Relaxed structures: Pm-3m BaSnO3(110) on Cc BiScO3(010)

4 cells of BaSnO3(110) on 1 of BiScO3(010), with [1-1-2] along [100]; the film is strained by +0.3% and −2.6% in the plane and +0.8% along its normal. The learned potential PET-MAD placed the film on the substrate, for up to three pairs of terminations. DFT then relaxed up to 6 Å on each side of the interface, with the rest of the substrate held and the rest of the film rigid, and the same atoms of each slab alone.

The interface (28 Ba, 28 Bi, 168 O, 28 Sc and 28 Sn atoms), relaxed in r2SCAN+rVV10:
280
Lattice="9.8554 0 0 3.1643 9.5394 0 0 0 53.76" pbc="T T F"
O 7.744 7.409 6.663
O 2.59 7.514 6.713
O 6.696 0.191 6.998
O 5.26 9.184 7.027
O 3.398 2.335 7.46
Bi 7.872 9.281 7.511
Bi 4.428 7.354 7.551
O 6.529 4.521 7.711
Sc 11.245 8.618 7.851
Sc 7.896 6.057 8.038
Sc 1.803 1.287 8.11
Sc 4.739 3.571 8.178
Bi 7.828 2.641 8.254
O 9.546 0.689 8.352
Bi 11.278 4.926 8.375
O 10.018 6.947 8.449
O 9.033 4.473 8.854
O 3.651 4.884 9.189
O 5.853 2.31 9.254
O 1.302 2.957 9.37
O 3.156 7.679 9.443
O 7.553 7.339 9.604
O 2.153 0.262 9.822
O 10.587 9.199 9.869
Bi 9.796 0.09 10.413
O 8.321 2.323 10.417
O 11.109 5.437 10.496
Bi 9.661 7.333 10.561
Sc 9.81 3.663 10.825
Sc 6.537 1.275 10.917
Sc 3.261 6.061 10.862
Sc 6.406 8.463 10.948
Bi 3.117 2.504 11.193
O 4.633 0.48 11.304
Bi 6.526 4.78 11.29
O 5.16 6.797 11.34
O 1.119 2.531 12.13
O 3.684 4.45 12.118
O 8.568 4.82 12.096
O 6.078 2.873 12.174
O 7.661 7.643 12.506
O 6.986 0.05 12.584
O 2.702 7.301 12.55
O 5.266 9.22 12.562
Bi 4.948 0.025 13.437
O 3.53 2.054 13.388
O 6.171 5.288 13.391
Bi 4.718 7.301 13.454
Sc 1.598 1.283 13.796
Sc 4.845 3.665 13.759
Sc 8.108 6.053 13.779
Sc 11.355 8.434 13.817
Bi 8.063 2.531 14.122
Bi 1.602 4.795 14.138
O 9.517 0.518 14.185
O 10.04 6.824 14.187
O 6.047 2.531 15.025
O 8.611 4.45 15.014
O 3.641 4.82 14.992
O 1.151 2.873 15.069
O 7.629 7.301 15.446
O 2.733 7.643 15.402
O 2.059 0.05 15.479
O 10.193 9.22 15.457
Bi 0.02 0.025 16.333
O 8.457 2.054 16.283
O 11.099 5.288 16.286
Bi 9.646 7.301 16.349
Sc 6.526 1.283 16.692
Sc 9.773 3.665 16.654
Sc 3.18 6.053 16.675
Sc 6.427 8.434 16.712
Bi 3.136 2.531 17.017
Bi 6.53 4.795 17.034
O 4.589 0.518 17.08
O 5.112 6.824 17.083
O 1.119 2.531 17.921
O 3.684 4.45 17.909
O 8.568 4.82 17.887
O 6.078 2.873 17.965
O 2.702 7.301 18.341
O 7.661 7.643 18.297
O 6.986 0.05 18.375
O 5.266 9.22 18.353
Bi 4.948 0.025 19.228
O 3.53 2.054 19.179
O 6.171 5.288 19.182
Bi 4.718 7.301 19.245
Sc 4.845 3.665 19.55
Sc 1.598 1.283 19.587
Sc 8.108 6.053 19.57
Sc 11.355 8.434 19.608
Bi 8.063 2.531 19.913
Bi 1.602 4.795 19.93
O 9.517 0.518 19.976
O 10.04 6.824 19.979
O 6.047 2.531 20.816
O 8.611 4.45 20.805
O 3.641 4.82 20.783
O 1.151 2.873 20.86
O 7.639 7.323 21.192
O 2.655 7.655 21.232
O 10.136 9.244 21.192
O 2.059 0.087 21.269
Bi 9.866 0.059 22.101
O 8.473 2.028 22.052
O 11.117 5.239 22.099
Bi 9.657 7.352 22.138
Sc 9.772 3.659 22.44
Sc 3.208 6.055 22.44
Sc 6.434 8.42 22.431
Sc 6.53 1.265 22.48
O 4.579 0.599 22.827
Bi 3.086 2.527 22.809
O 4.987 7.032 22.915
Bi 6.512 4.799 22.953
O 3.852 4.439 23.635
O 1.091 2.477 23.689
O 8.53 4.602 23.83
O 6.264 2.845 23.919
O 7.735 7.576 23.928
O 10.15 9.536 24.02
O 2.517 6.971 24.198
O 5.678 9.309 24.208
Bi 4.699 0.003 24.953
O 3.498 2.15 25.032
O 6.181 5.278 25.032
Bi 4.597 7.62 25.115
Sc 11.248 8.549 25.337
O 3.228 9.423 25.268
Sc 1.554 1.303 25.393
Sc 4.805 3.729 25.354
Sc 8.073 6.154 25.373
Bi 7.978 2.669 25.602
Bi 11.559 5.425 25.592
O 9.97 6.862 25.578
O 6.052 2.634 26.706
O 8.593 4.499 26.691
O 10.587 2.47 26.809
O 3.891 4.74 26.846
O 2.423 7.122 26.822
O 2.373 0.099 26.91
O 7.42 0.077 26.905
O 7.367 7.257 26.897
O 11.265 4.989 28.069
Ba 9.843 0.057 28.264
O 4.846 0.216 28.339
Sn 6.536 1.268 28.29
Ba 3.196 2.417 28.284
Sn 9.764 3.643 28.257
Ba 6.449 4.931 28.322
Sn 3.207 6.031 28.34
Ba 9.721 7.324 28.32
Sn 6.441 8.449 28.258
O 8.232 2.345 28.351
O 4.853 7.175 28.409
O 5.705 2.542 29.7
O 8.915 4.868 29.698
O 2.42 0.071 29.784
O 7.309 0.063 29.798
O 10.697 2.544 29.752
O 3.911 4.784 29.77
O 12.188 7.23 29.767
O 7.311 7.293 29.779
Ba 4.886 0.085 31.222
O 9.806 0.116 31.211
Sn 1.6 1.281 31.221
O 3.25 2.44 31.244
Ba 8.153 2.463 31.221
Sn 4.849 3.657 31.226
O 6.455 4.886 31.198
Ba 11.392 4.86 31.248
Sn 8.106 6.056 31.218
Ba 4.817 7.269 31.232
Sn 11.359 8.434 31.232
O 9.755 7.206 31.259
O 2.433 0.087 32.691
O 7.36 0.087 32.691
O 5.688 2.472 32.691
O 10.615 2.472 32.691
O 4.015 4.857 32.691
O 8.942 4.857 32.691
O 7.27 7.242 32.691
O 12.197 7.242 32.691
O 4.896 0.087 34.16
Ba 9.824 0.087 34.16
Sn 6.524 1.28 34.16
Ba 3.224 2.472 34.16
O 8.151 2.472 34.16
Sn 9.779 3.665 34.16
Ba 6.479 4.857 34.16
O 11.406 4.857 34.16
Sn 3.178 6.049 34.16
O 4.806 7.242 34.16
Ba 9.733 7.242 34.16
Sn 6.433 8.434 34.16
O 2.433 0.087 35.63
O 7.36 0.087 35.63
O 5.688 2.472 35.63
O 10.615 2.472 35.63
O 4.015 4.857 35.63
O 8.942 4.857 35.63
O 7.27 7.242 35.63
O 12.197 7.242 35.63
Ba 4.896 0.087 37.099
O 9.824 0.087 37.099
Sn 1.596 1.28 37.099
O 3.224 2.472 37.099
Ba 8.151 2.472 37.099
Sn 4.851 3.665 37.099
O 6.479 4.857 37.099
Ba 11.406 4.857 37.099
Sn 8.106 6.049 37.099
Ba 4.806 7.242 37.099
O 9.733 7.242 37.099
Sn 11.361 8.434 37.099
O 2.433 0.087 38.568
O 7.36 0.087 38.568
O 5.688 2.472 38.568
O 10.615 2.472 38.568
O 4.015 4.857 38.568
O 8.942 4.857 38.568
O 7.27 7.242 38.568
O 12.197 7.242 38.568
O 4.896 0.087 40.038
Ba 9.824 0.087 40.038
Sn 6.524 1.28 40.038
Ba 3.224 2.472 40.038
O 8.151 2.472 40.038
Sn 9.779 3.665 40.038
Ba 6.479 4.857 40.038
O 11.406 4.857 40.038
Sn 3.178 6.049 40.038
O 4.806 7.242 40.038
Ba 9.733 7.242 40.038
Sn 6.433 8.434 40.038
O 2.433 0.087 41.507
O 7.36 0.087 41.507
O 5.688 2.472 41.507
O 10.615 2.472 41.507
O 4.015 4.857 41.507
O 8.942 4.857 41.507
O 7.27 7.242 41.507
O 12.197 7.242 41.507
Ba 4.879 0.111 42.941
Ba 8.134 2.496 42.941
Ba 11.389 4.881 42.941
Ba 4.788 7.266 42.941
O 9.833 0.077 42.985
Sn 1.596 1.283 42.984
O 3.233 2.462 42.985
Sn 4.851 3.668 42.984
O 6.488 4.847 42.985
Sn 8.106 6.053 42.984
O 9.743 7.232 42.985
Sn 11.361 8.437 42.984
O 7.291 0.181 44.287
O 10.546 2.566 44.287
O 3.945 4.951 44.287
O 7.2 7.336 44.287
O 2.376 0.169 44.58
O 5.631 2.554 44.58
O 8.886 4.939 44.58
O 12.141 7.323 44.58
Sn 6.569 1.227 45.853
Sn 9.824 3.612 45.853
Sn 3.223 5.997 45.853
Sn 6.478 8.382 45.853
O 4.704 0.361 46.016
O 7.959 2.746 46.016
O 11.214 5.131 46.016
O 4.614 7.516 46.016
Ba 9.777 0.204 46.085
Ba 3.176 2.589 46.085
Ba 6.431 4.974 46.085
Ba 9.686 7.359 46.085
O 7.438 0.004 47.098
O 0.838 2.389 47.098
O 4.093 4.774 47.098
O 7.348 7.158 47.098

The strained slab of Pm-3m BaSnO3(110) alone (28 Ba, 84 O and 28 Sn atoms), relaxed in r2SCAN+rVV10:
140
Lattice="9.8554 0 0 3.1643 9.5394 0 0 0 33.6" pbc="T T F"
O 7.434 0.017 6.803
O 0.834 2.402 6.803
O 4.089 4.787 6.803
O 7.344 7.171 6.803
Ba 9.779 0.2 7.802
Ba 3.179 2.584 7.802
Ba 6.434 4.969 7.803
Ba 9.688 7.354 7.802
O 4.716 0.345 7.91
O 7.971 2.73 7.91
O 11.226 5.115 7.91
O 4.625 7.5 7.91
Sn 6.57 1.225 8.052
Sn 9.825 3.61 8.052
Sn 3.224 5.995 8.052
Sn 6.479 8.379 8.052
O 2.381 0.165 9.325
O 5.636 2.55 9.325
O 8.891 4.934 9.325
O 12.145 7.319 9.325
O 7.298 0.179 9.614
O 10.553 2.564 9.614
O 3.952 4.949 9.614
O 7.207 7.333 9.614
O 9.834 0.08 10.924
Sn 1.599 1.282 10.911
O 3.233 2.464 10.924
Sn 4.854 3.667 10.911
O 6.488 4.849 10.924
Sn 8.109 6.051 10.911
O 9.743 7.234 10.924
Sn 11.364 8.436 10.911
Ba 4.88 0.112 10.953
Ba 8.135 2.496 10.953
Ba 11.39 4.881 10.953
Ba 4.79 7.266 10.953
O 2.433 0.089 12.392
O 7.361 0.089 12.392
O 5.688 2.474 12.392
O 10.616 2.474 12.392
O 4.016 4.859 12.392
O 8.943 4.859 12.392
O 7.27 7.244 12.392
O 12.198 7.244 12.392
O 4.897 0.089 13.862
Ba 9.825 0.089 13.862
Sn 6.525 1.282 13.862
Ba 3.224 2.474 13.862
O 8.152 2.474 13.862
Sn 9.78 3.667 13.862
Ba 6.479 4.859 13.862
O 11.407 4.859 13.862
Sn 3.179 6.051 13.862
O 4.806 7.244 13.862
Ba 9.734 7.244 13.862
Sn 6.434 8.436 13.862
O 2.433 0.089 15.331
O 7.361 0.089 15.331
O 5.688 2.474 15.331
O 10.616 2.474 15.331
O 4.016 4.859 15.331
O 8.943 4.859 15.331
O 7.27 7.244 15.331
O 12.198 7.244 15.331
Ba 4.897 0.089 16.8
O 9.825 0.089 16.8
Sn 1.597 1.282 16.8
O 3.224 2.474 16.8
Ba 8.152 2.474 16.8
Sn 4.852 3.667 16.8
O 6.479 4.859 16.8
Ba 11.407 4.859 16.8
Sn 8.107 6.051 16.8
Ba 4.806 7.244 16.8
O 9.734 7.244 16.8
Sn 11.362 8.436 16.8
O 2.433 0.089 18.27
O 7.361 0.089 18.27
O 5.688 2.474 18.27
O 10.616 2.474 18.27
O 4.016 4.859 18.27
O 8.943 4.859 18.27
O 7.27 7.244 18.27
O 12.198 7.244 18.27
O 4.897 0.089 19.739
Ba 9.825 0.089 19.739
Sn 6.525 1.282 19.739
Ba 3.224 2.474 19.739
O 8.152 2.474 19.739
Sn 9.78 3.667 19.739
Ba 6.479 4.859 19.739
O 11.407 4.859 19.739
Sn 3.179 6.051 19.739
O 4.806 7.244 19.739
Ba 9.734 7.244 19.739
Sn 6.434 8.436 19.739
O 2.433 0.089 21.208
O 7.361 0.089 21.208
O 5.688 2.474 21.208
O 10.616 2.474 21.208
O 4.016 4.859 21.208
O 8.943 4.859 21.208
O 7.27 7.244 21.208
O 12.198 7.244 21.208
Ba 4.88 0.113 22.642
Ba 8.134 2.498 22.642
Ba 11.389 4.883 22.642
Ba 4.789 7.268 22.642
O 9.834 0.08 22.686
Sn 1.597 1.285 22.686
O 3.234 2.465 22.686
Sn 4.852 3.67 22.686
O 6.489 4.849 22.686
Sn 8.107 6.055 22.686
O 9.744 7.234 22.686
Sn 11.362 8.44 22.686
O 7.292 0.184 23.988
O 10.547 2.568 23.988
O 3.946 4.953 23.988
O 7.201 7.338 23.988
O 2.377 0.171 24.281
O 5.631 2.556 24.281
O 8.886 4.941 24.281
O 12.141 7.326 24.281
Sn 6.57 1.229 25.554
Sn 9.825 3.614 25.554
Sn 3.224 5.999 25.554
Sn 6.479 8.384 25.554
O 4.705 0.364 25.717
O 7.96 2.748 25.717
O 11.215 5.133 25.717
O 4.614 7.518 25.717
Ba 9.777 0.206 25.786
Ba 3.177 2.591 25.786
Ba 6.432 4.976 25.786
Ba 9.687 7.361 25.786
O 7.439 0.006 26.799
O 0.839 2.391 26.799
O 4.094 4.776 26.799
O 7.348 7.16 26.799
